Relaxed structures: Co9B2Ge4

A uniaxial stress strained Co9B2Ge4 along [001]. Positive strain is tensile. Indices refer to the conventional cell of the ordered crystal (I-42m). The atoms and the rest of the lattice relaxed, so that the only stress is the imposed one.

Co9B2Ge4 (I-42m), spin-polarized, relaxed in PBEsol (GPAW):
{"group": "I-42m", "cell": {"a": 8.627, "c": 4.252}, "sites": [["B", "4c", 0, 0.5, 0], ["Co", "2a", 0, 0, 0], ["Co", "16j", 0.0768, 0.3017, 0.7556], ["Ge", "8i", 0.1526, 0.1526, 0.3001]]}

Co9B2Ge4 (I-42m), +1.5% uniaxial strain along [001], spin-polarized, relaxed in r2SCAN (VASP):
{"group": "I-42m", "cell": {"a": 8.632, "c": 4.33}, "sites": [["B", "4c", 0, 0.5, 0], ["Co", "2a", 0, 0, 0], ["Co", "16j", 0.0756, 0.301, 0.7577], ["Ge", "8i", 0.1531, 0.1531, 0.3015]]}

Co9B2Ge4 (I-42m), +1.5% uniaxial strain along [001], spin-polarized, relaxed in PBEsol (GPAW):
{"group": "I-42m", "cell": {"a": 8.59, "c": 4.316}, "sites": [["B", "4c", 0, 0.5, 0], ["Co", "2a", 0, 0, 0], ["Co", "16j", 0.077, 0.3019, 0.7557], ["Ge", "8i", 0.1517, 0.1517, 0.3038]]}

Co9B2Ge4 (I-42m), +3% uniaxial strain along [001], spin-polarized, relaxed in r2SCAN (VASP):
{"group": "I-42m", "cell": {"a": 8.599, "c": 4.394}, "sites": [["B", "4c", 0, 0.5, 0], ["Co", "2a", 0, 0, 0], ["Co", "16j", 0.0758, 0.3016, 0.7575], ["Ge", "8i", 0.1523, 0.1523, 0.3042]]}

Co9B2Ge4 (I-42m), +3% uniaxial strain along [001], spin-polarized, relaxed in PBEsol (GPAW):
{"group": "I-42m", "cell": {"a": 8.556, "c": 4.38}, "sites": [["B", "4c", 0, 0.5, 0], ["Co", "2a", 0, 0, 0], ["Co", "16j", 0.0771, 0.3022, 0.7556], ["Ge", "8i", 0.151, 0.151, 0.3071]]}

Co9B2Ge4 (I-42m), +4.5% uniaxial strain along [001], spin-polarized, relaxed in r2SCAN (VASP):
{"group": "I-42m", "cell": {"a": 8.57, "c": 4.458}, "sites": [["B", "4c", 0, 0.5, 0], ["Co", "2a", 0, 0, 0], ["Co", "16j", 0.0759, 0.3022, 0.7574], ["Ge", "8i", 0.1516, 0.1516, 0.3069]]}

Co9B2Ge4 (I-42m), +4.5% uniaxial strain along [001], spin-polarized, relaxed in PBEsol (GPAW):
{"group": "I-42m", "cell": {"a": 8.523, "c": 4.444}, "sites": [["B", "4c", 0, 0.5, 0], ["Co", "2a", 0, 0, 0], ["Co", "16j", 0.0772, 0.3025, 0.7553], ["Ge", "8i", 0.1502, 0.1502, 0.3102]]}

Co9B2Ge4 (I-42m), +4.5% uniaxial strain along [001], other dimensions held, spin-polarized, relaxed in r2SCAN (VASP):
{"group": "I-42m", "cell": {"a": 8.669, "c": 4.458}, "sites": [["B", "4c", 0, 0.5, 0], ["Co", "2a", 0, 0, 0], ["Co", "16j", 0.0756, 0.3031, 0.7569], ["Ge", "8i", 0.1521, 0.1521, 0.3037]]}

Co9B2Ge4 (I-42m), +4.5% uniaxial strain along [001], other dimensions held, spin-polarized, relaxed in PBEsol (GPAW):
{"group": "I-42m", "cell": {"a": 8.627, "c": 4.444}, "sites": [["B", "4c", 0, 0.5, 0], ["Co", "2a", 0, 0, 0], ["Co", "16j", 0.0766, 0.3034, 0.7542], ["Ge", "8i", 0.1512, 0.1512, 0.3069]]}
